Relaxed structures from a DFT study of interstitial H near the interface of Al2O3 on 4H-SiC(0001)

They can include metastable forms and reference structures, such as a clean host or a free molecule. Learned potentials proposed many of the starting structures, and made any amorphous part.

A periodic cell (Al50C75H5O81Si75, charge -1), relaxed in r2SCAN:
286
Lattice="11.0974 0 0 -0.4268 11.0892 0 0.2194 0.2714 24.2736" pbc="T T T"
C 8.17 0.782 0.125
C 10.316 3.069 0.226
C 7.304 3.73 0.212
C 4.273 4.423 0.174
C 6.478 6.643 0.22
C 0.431 8.191 0.201
C 8.671 8.905 0.241
C 5.571 9.616 0.177
C 0.046 0.085 0.28
C 5.165 1.502 0.312
C 3.427 7.498 0.251
C 2.578 10.462 0.272
C 2.202 2.322 0.379
C 1.283 5.218 0.36
C 9.45 5.958 0.408
Si 6.476 0.25 0.809
Si 8.599 2.506 0.799
Si 5.599 3.254 0.843
Si 4.733 6.176 0.765
Si 1.707 6.991 0.844
Si 6.882 8.391 0.788
Si 0.446 1.829 0.891
Si 7.725 5.434 0.902
Si 3.906 9.189 0.912
Si 0.863 9.896 0.866
Si 8.997 10.666 0.869
Si 3.481 1.055 0.981
Si 2.626 4.042 1.004
Si 9.892 7.681 0.97
Si 10.7 4.737 1.068
C 6.461 0.281 2.727
C 8.596 2.511 2.73
C 5.597 3.254 2.749
C 4.74 6.208 2.704
C 1.789 6.91 2.712
C 6.883 8.428 2.71
C 0.915 9.97 2.724
C 3.472 1.048 2.824
C 0.482 1.808 2.783
C 2.616 4.002 2.848
C 7.723 5.451 2.786
C 9.813 7.682 2.794
C 3.849 9.181 2.781
C 9.031 10.641 2.763
C 10.719 4.763 2.893
Si 1.749 0.558 3.403
Si 9.864 1.278 3.39
Si 6.888 2.013 3.362
Si 3.909 2.771 3.432
Si 9.008 4.233 3.429
Si 6.016 4.981 3.384
Si 3.049 5.739 3.397
Si 8.138 7.19 3.391
Si 5.158 7.945 3.351
Si 2.063 8.644 3.435
Si 10.361 9.363 3.435
Si 7.323 10.148 3.371
Si 4.327 10.878 3.406
Si 0.894 3.521 3.458
Si 0.085 6.584 3.479
H 0.499 8.187 4.02
C 1.756 0.546 5.303
C 9.865 1.293 5.298
C 6.879 2.02 5.277
C 3.9 2.766 5.318
C 0.908 3.499 5.339
C 9.002 4.235 5.322
C 6.017 4.985 5.288
C 3.043 5.731 5.303
C 8.152 7.2 5.296
C 5.176 7.938 5.271
C 2.207 8.683 5.336
C 10.284 9.439 5.329
C 7.304 10.152 5.281
C 4.324 10.897 5.301
C 0.051 6.447 5.362
Si 6.456 0.294 5.91
Si 3.465 1.035 5.921
Si 0.478 1.772 5.932
Si 8.578 2.514 5.924
Si 5.61 3.26 5.917
Si 2.617 4.004 5.933
Si 10.716 4.729 5.949
Si 7.727 5.478 5.92
Si 4.747 6.222 5.919
Si 9.864 7.7 5.932
Si 6.876 8.431 5.914
Si 3.904 9.171 5.928
Si 0.908 9.906 5.937
Si 9.005 10.658 5.922
Si 1.762 6.957 5.951
C 6.447 0.293 7.804
C 3.466 1.039 7.812
C 0.481 1.771 7.824
C 8.573 2.515 7.821
C 5.612 3.265 7.81
C 2.618 3.998 7.825
C 10.717 4.727 7.839
C 7.736 5.484 7.81
C 4.75 6.221 7.818
C 1.764 6.944 7.842
C 9.863 7.702 7.817
C 6.873 8.433 7.813
C 3.898 9.173 7.832
C 0.911 9.903 7.828
C 9.004 10.658 7.816
Si 8.14 0.787 8.443
Si 5.178 1.536 8.426
Si 2.193 2.271 8.446
Si 10.285 2.996 8.443
Si 4.329 4.493 8.441
Si 9.441 5.982 8.449
Si 8.578 8.929 8.445
Si 10.723 11.129 8.44
Si 7.314 3.774 8.456
Si 1.331 5.219 8.463
Si 6.461 6.706 8.459
Si 3.469 7.447 8.461
Si 0.475 8.174 8.455
Si 5.6 9.66 8.466
Si 2.614 10.409 8.456
C 8.118 0.781 10.344
C 5.177 1.55 10.303
C 10.272 2.983 10.33
C 4.329 4.486 10.342
C 9.457 5.998 10.325
C 8.573 8.936 10.328
C 10.727 11.115 10.329
C 2.199 2.278 10.362
C 7.322 3.795 10.377
C 1.331 5.203 10.372
C 6.468 6.7 10.353
C 3.459 7.441 10.365
C 0.484 8.161 10.356
C 5.589 9.654 10.38
C 2.611 10.422 10.367
Si 0.476 1.759 10.911
Si 8.554 2.501 10.903
Si 5.621 3.265 10.927
Si 10.693 4.725 10.949
Si 8.996 10.655 10.915
Si 6.406 0.295 10.987
Si 3.489 1.064 10.962
Si 2.625 4.001 10.951
Si 7.789 5.537 11.041
Si 4.765 6.216 10.956
Si 1.753 6.917 10.973
Si 9.858 7.72 10.968
Si 6.875 8.42 11.008
Si 3.879 9.163 10.967
Si 0.907 9.882 10.958
H 0.51 1.712 12.387
H 4.73 6.184 12.449
O 10.591 4.674 12.536
O 6.181 0.355 12.622
O 3.631 1.157 12.644
O 8.429 2.445 12.568
O 5.607 3.197 12.603
O 2.773 4.018 12.637
O 1.832 6.871 12.641
O 9.748 7.897 12.626
O 6.911 8.28 12.609
O 3.753 9.256 12.624
O 0.886 9.688 12.607
O 9.07 10.737 12.553
O 8.014 5.69 12.679
Al 4.247 10.834 13.482
Al 4.01 2.908 13.565
Al 8.12 7.43 13.566
Al 9.345 4.131 13.655
Al 2.008 8.495 13.68
Al 10.165 9.445 13.695
Al 9.563 1.061 13.75
Al 6.902 2.364 13.754
Al 2.55 5.438 13.927
O 10.319 2.639 14.133
O 10.483 11.138 14.412
O 7.961 1.035 14.612
O 5.133 1.954 14.642
O 7.732 3.776 14.598
O 8.698 8.916 14.624
O 2.714 10.158 14.606
O 3.933 4.407 14.733
O 2.877 7.099 14.734
O 0.468 8.768 14.783
O 2.033 1.705 14.876
Al 1.096 11.077 14.873
Al 0.7 2.824 15.049
O 1.262 4.572 14.96
O 9.758 5.248 15.05
O 5.156 10.46 15.136
O 7.614 6.828 15.242
Al 7.935 5.144 15.733
Al 6.683 11.187 15.782
Al 0.132 5.51 15.979
Al 3.825 9.623 16.069
Al 8.14 8.391 16.226
Al 4.736 1.395 16.255
Al 4.439 4.412 16.42
Al 2.839 7.176 16.492
O 10.951 2.407 16.625
O 0.973 6.903 16.634
Al 0.367 8.63 16.611
O 0.584 10.695 16.616
O 6.229 4.395 16.761
O 4.53 8.008 16.826
O 6.396 1.392 16.895
O 2.313 8.898 16.855
O 7.363 10.019 16.899
O 3.472 11.133 17.023
O 4.049 2.793 17.14
O 9.697 8.465 17.155
O 8.884 5.077 17.317
O 3.249 5.547 17.269
Al 0.227 0.965 17.562
O 0.341 4.716 17.635
Al 6.842 2.957 17.7
Al 10.032 3.582 17.747
O 7.281 7.45 17.717
Al 1.918 10.462 17.854
O 8.524 2.639 18.086
Al 5.618 7.78 18.217
O 1.844 1.123 18.364
Al 1.872 5.184 18.415
Al 8.637 6.487 18.364
O 9.647 11.231 18.528
Al 3.278 2.133 18.586
O 0.578 9.072 18.609
Al 7.115 10.314 18.685
O 5.533 9.49 18.879
Al 9.897 9.085 18.988
O 10.635 2.612 19.215
O 2.374 3.573 19.203
Al 9.14 1.465 19.395
O 6.153 3.466 19.36
O 9.823 7.241 19.422
O 2.677 10.03 19.36
O 7.365 0.816 19.54
O 4.6 1.196 19.469
O 5.349 6.464 19.524
O 8.175 9.294 19.607
O 1.688 6.447 19.682
Al 4.301 10.475 19.674
O 8.126 5.514 19.762
Al 1.779 8.426 19.829
Al 6.465 5.123 19.953
Al 1.006 2.844 20.107
Al 5.908 2.055 20.463
O 3.394 8.15 20.574
Al 9.432 6.283 20.925
O 10.204 9.72 20.909
O 1.515 1.37 21.022
Al 4.418 6.911 21.087
O 9.607 1.172 21.188
O 0.66 4.183 21.174
Al 1.497 5.808 21.43
Al 8.521 9.191 21.406
O 4.523 10.336 21.43
Al 11.145 0.271 21.479
O 1.364 9.072 21.517
O 4.413 2.563 21.596
O 3.415 5.476 21.6
O 11.021 6.84 21.732
O 8.291 7.398 21.713
O 7.199 2.339 21.788
O 6.446 5.149 21.785
O 5.749 7.89 21.84
O 9.245 4.683 22.007
Al 3.026 9.343 22.032
O 7.272 10.366 21.96
Al 2.971 1.445 22.124
Al 8.262 0.946 22.391
Al 7.654 3.955 22.526
Al 0.004 8.505 22.545
Al 5.757 9.604 22.491
Al 3.928 4.068 22.623
Al 6.891 6.79 22.572
Al 10.838 4.193 22.742
O 2.752 10.962 23.011
O 0.371 0.404 23.127
O 3.546 8.034 23.087
O 9.379 9.169 23.093
O 2.595 2.818 23.172
O 1.227 5.235 23.206
H 5.362 1.762 23.492
H 9.719 6.255 23.594

A periodic cell (Al50C75H5O81Si75, charge +1), relaxed in r2SCAN:
286
Lattice="11.0974 0 0 -0.4268 11.0892 0 0.2194 0.2714 24.2736" pbc="T T T"
C 8.165 0.785 0.116
C 10.313 3.067 0.216
C 7.302 3.735 0.208
C 4.269 4.428 0.172
C 6.47 6.644 0.219
C 0.421 8.196 0.194
C 5.575 9.618 0.171
C 0.04 0.082 0.283
C 5.162 1.506 0.309
C 3.415 7.505 0.274
C 8.661 8.902 0.257
C 2.575 10.468 0.27
C 2.201 2.325 0.369
C 1.278 5.222 0.367
C 9.445 5.967 0.422
Si 6.474 0.255 0.791
Si 8.594 2.509 0.781
Si 5.596 3.26 0.833
Si 4.726 6.178 0.755
Si 1.686 7.003 0.844
Si 6.877 8.389 0.78
Si 8.984 10.672 0.846
Si 0.445 1.83 0.873
Si 7.716 5.437 0.893
Si 3.913 9.201 0.881
Si 0.855 9.889 0.854
Si 3.479 1.063 0.97
Si 2.625 4.044 0.99
Si 10.69 4.727 1.041
Si 9.899 7.687 0.975
C 6.461 0.289 2.719
C 8.59 2.511 2.721
C 5.591 3.261 2.746
C 4.721 6.219 2.708
C 6.893 8.43 2.709
C 3.462 1.052 2.82
C 0.481 1.793 2.775
C 2.604 4.016 2.842
C 7.719 5.461 2.785
C 1.732 6.96 2.765
C 9.867 7.695 2.836
C 3.878 9.203 2.764
C 0.891 9.927 2.755
C 9.012 10.657 2.751
C 10.705 4.729 2.877
Si 5.176 7.943 3.346
Si 2.16 8.702 3.319
Si 1.747 0.552 3.405
Si 9.858 1.292 3.388
Si 6.884 2.022 3.358
Si 3.903 2.783 3.427
Si 8.983 4.223 3.425
Si 6.006 4.988 3.382
Si 3.03 5.747 3.401
Si 0.041 6.464 3.445
Si 8.145 7.193 3.399
Si 10.284 9.429 3.404
Si 7.307 10.154 3.37
Si 4.338 10.911 3.397
Si 0.898 3.499 3.453
H 2.975 7.857 5.155
C 1.767 0.521 5.302
C 9.867 1.288 5.292
C 6.88 2.029 5.271
C 3.894 2.773 5.313
C 0.905 3.49 5.333
C 8.992 4.232 5.315
C 6.006 4.993 5.285
C 3.021 5.739 5.313
C 0.018 6.445 5.329
C 8.145 7.201 5.296
C 5.163 7.954 5.275
C 2.216 8.658 5.256
C 10.312 9.415 5.3
C 7.312 10.152 5.276
C 4.337 10.93 5.292
Si 6.477 0.312 5.917
Si 3.468 1.052 5.932
Si 0.474 1.763 5.94
Si 8.575 2.511 5.93
Si 5.607 3.265 5.923
Si 2.612 3.992 5.944
Si 7.718 5.476 5.928
Si 4.748 6.219 5.939
Si 9.844 7.696 5.935
Si 6.88 8.435 5.923
Si 9.014 10.654 5.921
Si 10.697 4.707 5.95
Si 1.674 6.854 6.001
Si 3.981 9.253 5.967
Si 0.89 9.916 5.956
C 6.45 0.294 7.801
C 3.466 1.041 7.81
C 0.483 1.766 7.821
C 8.572 2.513 7.817
C 5.61 3.267 7.808
C 2.614 3.997 7.826
C 10.713 4.725 7.83
C 7.731 5.482 7.808
C 4.745 6.221 7.819
C 1.749 6.943 7.844
C 9.86 7.699 7.808
C 6.87 8.432 7.81
C 3.891 9.179 7.827
C 0.918 9.888 7.816
C 9.01 10.651 7.804
Si 8.144 0.786 8.448
Si 5.18 1.539 8.434
Si 10.281 2.991 8.448
Si 8.575 8.927 8.45
Si 10.722 11.127 8.443
Si 2.192 2.27 8.457
Si 7.311 3.772 8.465
Si 4.327 4.49 8.452
Si 1.323 5.204 8.48
Si 9.434 5.978 8.454
Si 6.459 6.705 8.467
Si 3.468 7.444 8.464
Si 0.461 8.169 8.47
Si 5.609 9.664 8.476
Si 2.613 10.417 8.468
C 8.12 0.778 10.339
C 5.176 1.549 10.302
C 10.271 2.981 10.326
C 4.326 4.486 10.343
C 9.454 5.997 10.322
C 6.463 6.701 10.349
C 8.571 8.934 10.323
C 10.729 11.11 10.322
C 2.198 2.276 10.362
C 7.319 3.793 10.377
C 1.327 5.2 10.373
C 3.453 7.442 10.355
C 0.479 8.159 10.352
C 5.586 9.653 10.371
C 2.609 10.42 10.362
Si 0.476 1.757 10.914
Si 8.552 2.5 10.91
Si 5.619 3.264 10.938
Si 8.996 10.652 10.92
Si 6.406 0.294 10.989
Si 3.489 1.062 10.969
Si 2.624 3.998 10.962
Si 10.686 4.723 10.954
Si 7.783 5.537 11.046
Si 4.761 6.217 10.958
Si 1.749 6.917 10.978
Si 9.853 7.718 10.975
Si 6.872 8.42 11.009
Si 3.878 9.163 10.97
Si 0.906 9.877 10.964
H 0.508 1.706 12.387
H 4.725 6.196 12.448
O 10.581 4.672 12.535
O 6.182 0.345 12.616
O 3.63 1.147 12.641
O 8.428 2.442 12.566
O 5.601 3.192 12.606
O 2.768 4.014 12.638
O 1.831 6.871 12.637
O 9.745 7.896 12.624
O 6.907 8.288 12.606
O 3.761 9.254 12.618
O 0.889 9.678 12.603
O 9.074 10.738 12.55
O 8 5.705 12.674
Al 4.253 10.826 13.49
Al 3.997 2.895 13.582
Al 8.111 7.434 13.571
Al 9.354 4.12 13.673
Al 2 8.486 13.694
Al 10.172 9.438 13.707
Al 9.569 1.053 13.761
Al 6.903 2.366 13.764
Al 2.553 5.43 13.941
O 10.329 2.631 14.133
O 10.501 11.133 14.403
O 7.964 1.031 14.61
O 5.138 1.942 14.64
O 7.737 3.775 14.595
O 8.695 8.92 14.621
O 2.713 10.153 14.601
O 3.933 4.399 14.734
O 2.876 7.094 14.732
O 0.464 8.744 14.78
O 2.054 1.721 14.861
Al 1.113 11.094 14.875
O 1.261 4.573 14.961
Al 0.708 2.826 15.055
O 9.758 5.247 15.054
O 5.16 10.453 15.134
O 7.614 6.829 15.243
Al 7.93 5.144 15.735
Al 6.688 11.18 15.781
Al 0.132 5.511 15.983
Al 3.829 9.62 16.069
Al 8.144 8.39 16.226
Al 4.744 1.391 16.257
Al 4.445 4.412 16.42
Al 2.844 7.173 16.493
O 10.961 2.399 16.627
O 0.982 6.897 16.645
Al 0.376 8.624 16.608
O 0.595 10.699 16.61
O 6.237 4.395 16.754
O 4.534 8.009 16.822
O 6.404 1.385 16.895
O 2.314 8.895 16.851
O 7.367 10.017 16.904
O 3.476 11.13 17.023
O 4.058 2.791 17.138
O 9.704 8.466 17.149
O 8.881 5.066 17.319
O 3.257 5.546 17.268
Al 0.235 0.958 17.565
O 0.34 4.712 17.635
Al 6.853 2.955 17.687
Al 10.035 3.576 17.745
O 7.293 7.449 17.718
Al 1.923 10.459 17.853
O 8.531 2.623 18.08
Al 5.628 7.781 18.202
O 1.849 1.119 18.375
Al 1.873 5.185 18.405
Al 8.643 6.479 18.361
O 9.662 11.222 18.544
Al 3.282 2.135 18.58
O 0.578 9.079 18.613
Al 7.117 10.315 18.684
O 5.54 9.484 18.888
Al 9.895 9.081 18.969
O 10.634 2.614 19.223
O 2.38 3.575 19.201
Al 9.149 1.463 19.393
O 6.164 3.46 19.351
O 9.821 7.245 19.421
O 2.689 10.012 19.353
O 4.6 1.195 19.473
O 5.358 6.458 19.509
O 7.365 0.816 19.555
O 8.185 9.305 19.611
O 1.689 6.448 19.677
Al 4.305 10.476 19.665
O 8.134 5.51 19.768
Al 1.78 8.425 19.822
Al 6.473 5.115 19.936
Al 1.014 2.841 20.099
Al 5.928 2.044 20.443
O 3.383 8.136 20.596
Al 9.431 6.287 20.919
O 1.518 1.37 21.033
Al 4.424 6.891 21.044
O 10.205 9.696 20.958
O 9.617 1.164 21.194
O 0.675 4.182 21.178
Al 1.501 5.816 21.418
Al 8.511 9.185 21.403
O 4.512 10.335 21.432
Al 11.156 0.266 21.477
O 1.366 9.09 21.513
O 4.426 2.561 21.599
O 3.418 5.476 21.599
O 11.019 6.843 21.734
O 8.28 7.396 21.715
O 7.204 2.339 21.79
O 6.439 5.144 21.779
O 5.722 7.879 21.851
O 9.247 4.688 22.016
Al 3.025 9.335 22.025
O 7.268 10.361 21.966
Al 2.987 1.446 22.11
Al 8.26 0.943 22.37
Al 7.654 3.956 22.511
Al -0.015 8.528 22.506
Al 5.751 9.6 22.474
Al 3.939 4.068 22.604
Al 6.878 6.783 22.561
Al 10.841 4.194 22.722
O 2.751 10.966 23.025
O 0.377 0.366 23.134
O 3.513 8.051 23.123
O 9.358 9.15 23.119
O 2.603 2.818 23.17
O 1.223 5.249 23.214
H 5.357 1.772 23.488
H 9.717 6.284 23.607

A periodic cell (Al50C75H5O81Si75, charge +1), relaxed in r2SCAN:
286
Lattice="11.0974 0 0 -0.4268 11.0892 0 0.2194 0.2714 24.2736" pbc="T T T"
C 8.17 0.786 0.117
C 10.317 3.069 0.217
C 7.306 3.735 0.207
C 4.274 4.426 0.169
C 6.477 6.643 0.217
C 0.429 8.196 0.199
C 5.583 9.617 0.168
C 0.046 0.082 0.285
C 5.168 1.505 0.308
C 3.423 7.502 0.27
C 8.668 8.902 0.259
C 2.581 10.466 0.269
C 2.205 2.324 0.368
C 1.284 5.222 0.368
C 9.452 5.969 0.424
Si 6.478 0.254 0.792
Si 8.597 2.509 0.782
Si 5.601 3.259 0.832
Si 4.733 6.175 0.751
Si 1.694 7.003 0.846
Si 6.884 8.387 0.78
Si 8.989 10.672 0.847
Si 0.449 1.831 0.873
Si 7.723 5.437 0.893
Si 3.922 9.199 0.874
Si 0.863 9.889 0.86
Si 3.484 1.062 0.969
Si 2.631 4.042 0.99
Si 10.696 4.728 1.042
Si 9.907 7.688 0.98
C 6.462 0.286 2.721
C 8.592 2.512 2.722
C 5.597 3.259 2.744
C 4.731 6.213 2.701
C 6.9 8.427 2.71
C 3.467 1.049 2.819
C 0.482 1.796 2.773
C 2.611 4.014 2.842
C 7.727 5.461 2.784
C 1.749 6.959 2.768
C 9.878 7.697 2.844
C 3.9 9.199 2.755
C 0.908 9.923 2.761
C 9.015 10.659 2.752
C 10.712 4.731 2.878
Si 5.183 7.933 3.345
Si 2.202 8.697 3.318
Si 1.749 0.558 3.402
Si 9.86 1.295 3.388
Si 6.885 2.018 3.359
Si 3.909 2.78 3.426
Si 8.988 4.224 3.426
Si 6.015 4.984 3.381
Si 3.045 5.745 3.399
Si 0.055 6.463 3.447
Si 8.154 7.192 3.401
Si 10.291 9.436 3.406
Si 7.308 10.151 3.37
Si 4.339 10.903 3.399
Si 0.903 3.502 3.453
H 1.126 8.248 5.148
C 1.753 0.58 5.298
C 9.86 1.294 5.293
C 6.869 2.014 5.272
C 3.902 2.762 5.313
C 0.905 3.507 5.333
C 8.999 4.234 5.316
C 6.02 4.984 5.285
C 3.06 5.708 5.303
C 0.063 6.462 5.341
C 8.151 7.202 5.297
C 5.153 7.933 5.266
C 2.139 8.692 5.256
C 10.3 9.439 5.307
C 7.299 10.149 5.275
C 4.298 10.877 5.295
Si 6.449 0.289 5.916
Si 3.466 1.044 5.931
Si 0.461 1.792 5.942
Si 8.568 2.51 5.93
Si 5.611 3.259 5.923
Si 2.619 3.977 5.944
Si 7.725 5.475 5.929
Si 4.761 6.209 5.932
Si 9.851 7.704 5.941
Si 6.87 8.433 5.921
Si 3.912 9.162 5.945
Si 8.996 10.661 5.922
Si 10.705 4.722 5.952
Si 1.782 6.815 6.011
Si 0.866 10.013 5.968
C 6.438 0.288 7.799
C 3.461 1.039 7.81
C 0.475 1.773 7.823
C 8.566 2.513 7.818
C 5.609 3.264 7.809
C 2.614 3.994 7.827
C 10.713 4.73 7.831
C 7.732 5.482 7.809
C 4.747 6.215 7.818
C 1.762 6.938 7.848
C 9.86 7.703 7.809
C 6.865 8.43 7.807
C 3.873 9.162 7.816
C 0.906 9.907 7.823
C 9.001 10.655 7.805
Si 8.133 0.785 8.447
Si 5.174 1.537 8.434
Si 10.275 2.996 8.45
Si 8.57 8.93 8.449
Si 2.188 2.268 8.459
Si 7.308 3.772 8.466
Si 4.327 4.487 8.453
Si 1.323 5.201 8.482
Si 9.433 5.98 8.456
Si 6.459 6.702 8.466
Si 3.473 7.437 8.476
Si 0.464 8.174 8.46
Si 5.594 9.657 8.465
Si 2.608 10.415 8.467
Si 10.709 11.137 8.452
C 8.113 0.778 10.338
C 5.172 1.548 10.302
C 10.266 2.983 10.328
C 4.324 4.484 10.345
C 9.452 5.998 10.322
C 6.462 6.699 10.349
C 0.48 8.16 10.345
C 8.568 8.935 10.322
C 10.722 11.114 10.328
C 2.195 2.275 10.364
C 7.316 3.794 10.378
C 1.325 5.199 10.374
C 3.454 7.438 10.363
C 5.578 9.649 10.364
C 2.607 10.418 10.361
Si 0.471 1.76 10.917
Si 8.547 2.5 10.911
Si 5.617 3.262 10.939
Si 8.989 10.654 10.922
Si 6.399 0.29 10.986
Si 3.486 1.061 10.97
Si 2.622 3.997 10.964
Si 10.684 4.724 10.955
Si 7.782 5.538 11.047
Si 4.762 6.213 10.963
Si 1.747 6.916 10.979
Si 9.852 7.72 10.971
Si 6.868 8.419 11.006
Si 3.875 9.161 10.972
Si 0.903 9.878 10.962
H 0.504 1.713 12.39
O 10.58 4.674 12.537
H 4.73 6.188 12.453
O 6.176 0.335 12.613
O 3.627 1.146 12.642
O 8.425 2.442 12.567
O 5.598 3.19 12.607
O 2.766 4.013 12.64
O 1.827 6.871 12.638
O 9.745 7.9 12.621
O 6.905 8.289 12.603
O 3.756 9.251 12.619
O 0.886 9.677 12.601
O 9.068 10.739 12.553
O 8 5.706 12.674
Al 4.251 10.824 13.49
Al 3.993 2.893 13.584
Al 8.11 7.437 13.569
Al 9.354 4.124 13.674
Al 2 8.487 13.692
Al 10.172 9.44 13.705
Al 9.567 1.055 13.761
Al 6.902 2.371 13.767
Al 2.552 5.43 13.942
O 10.326 2.634 14.134
O 10.501 11.136 14.401
O 7.961 1.034 14.61
O 5.138 1.943 14.641
O 7.736 3.779 14.597
O 8.696 8.921 14.62
O 2.713 10.156 14.601
O 3.932 4.399 14.734
O 2.876 7.095 14.732
O 0.465 8.746 14.779
O 2.054 1.724 14.86
Al 1.113 11.097 14.875
O 1.26 4.574 14.962
Al 0.706 2.828 15.055
O 9.758 5.251 15.054
O 5.16 10.453 15.134
O 7.613 6.832 15.242
Al 7.93 5.148 15.736
Al 6.688 11.181 15.781
Al 0.132 5.513 15.984
Al 3.829 9.621 16.07
Al 8.146 8.392 16.225
Al 4.745 1.392 16.259
Al 4.445 4.412 16.421
Al 2.845 7.174 16.492
O 10.962 2.401 16.628
O 0.982 6.899 16.645
Al 0.377 8.626 16.607
O 0.596 10.701 16.61
O 6.238 4.397 16.755
O 4.535 8.01 16.822
O 6.405 1.387 16.896
O 2.315 8.896 16.851
O 7.37 10.019 16.903
O 3.477 11.131 17.025
O 4.059 2.792 17.138
O 9.705 8.468 17.149
O 8.882 5.068 17.32
O 3.258 5.547 17.268
Al 0.236 0.96 17.566
O 0.341 4.714 17.636
Al 6.855 2.956 17.687
Al 10.036 3.577 17.746
O 7.295 7.45 17.719
Al 1.924 10.46 17.854
O 8.533 2.625 18.081
Al 5.63 7.782 18.202
O 1.85 1.12 18.376
Al 1.875 5.186 18.406
Al 8.646 6.481 18.361
O 9.664 11.224 18.544
Al 3.284 2.135 18.581
O 0.581 9.081 18.613
Al 7.12 10.316 18.685
O 5.543 9.485 18.887
Al 9.898 9.083 18.969
O 10.637 2.615 19.224
O 2.382 3.576 19.202
Al 9.152 1.465 19.394
O 6.167 3.461 19.352
O 9.825 7.247 19.421
O 2.69 10.014 19.354
O 4.603 1.195 19.473
O 5.361 6.458 19.509
O 7.368 0.816 19.556
O 8.188 9.306 19.612
O 1.691 6.449 19.678
Al 4.307 10.477 19.664
O 8.137 5.511 19.768
Al 1.783 8.426 19.822
Al 6.477 5.116 19.936
Al 1.016 2.842 20.101
Al 5.931 2.044 20.443
O 3.388 8.137 20.593
Al 9.435 6.288 20.919
O 1.521 1.371 21.034
Al 4.427 6.892 21.045
O 10.21 9.698 20.958
O 9.622 1.166 21.196
O 0.678 4.183 21.18
Al 1.505 5.817 21.418
Al 8.518 9.186 21.404
O 4.517 10.335 21.431
Al 11.16 0.267 21.479
O 1.371 9.087 21.514
O 4.43 2.56 21.599
O 3.422 5.476 21.598
O 11.023 6.843 21.736
O 8.285 7.397 21.714
O 7.208 2.339 21.791
O 6.443 5.144 21.779
O 5.727 7.88 21.85
O 9.25 4.69 22.017
Al 3.03 9.335 22.023
O 7.274 10.362 21.966
Al 2.991 1.446 22.11
Al 8.264 0.945 22.371
Al 7.658 3.957 22.51
Al -0.009 8.527 22.51
Al 5.758 9.6 22.471
Al 3.943 4.067 22.602
Al 6.883 6.784 22.559
Al 10.845 4.197 22.723
O 2.755 10.964 23.024
O 0.383 0.362 23.136
O 3.517 8.047 23.119
O 9.365 9.148 23.121
O 2.606 2.817 23.169
O 1.228 5.25 23.216
H 5.361 1.77 23.488
H 9.726 6.289 23.61
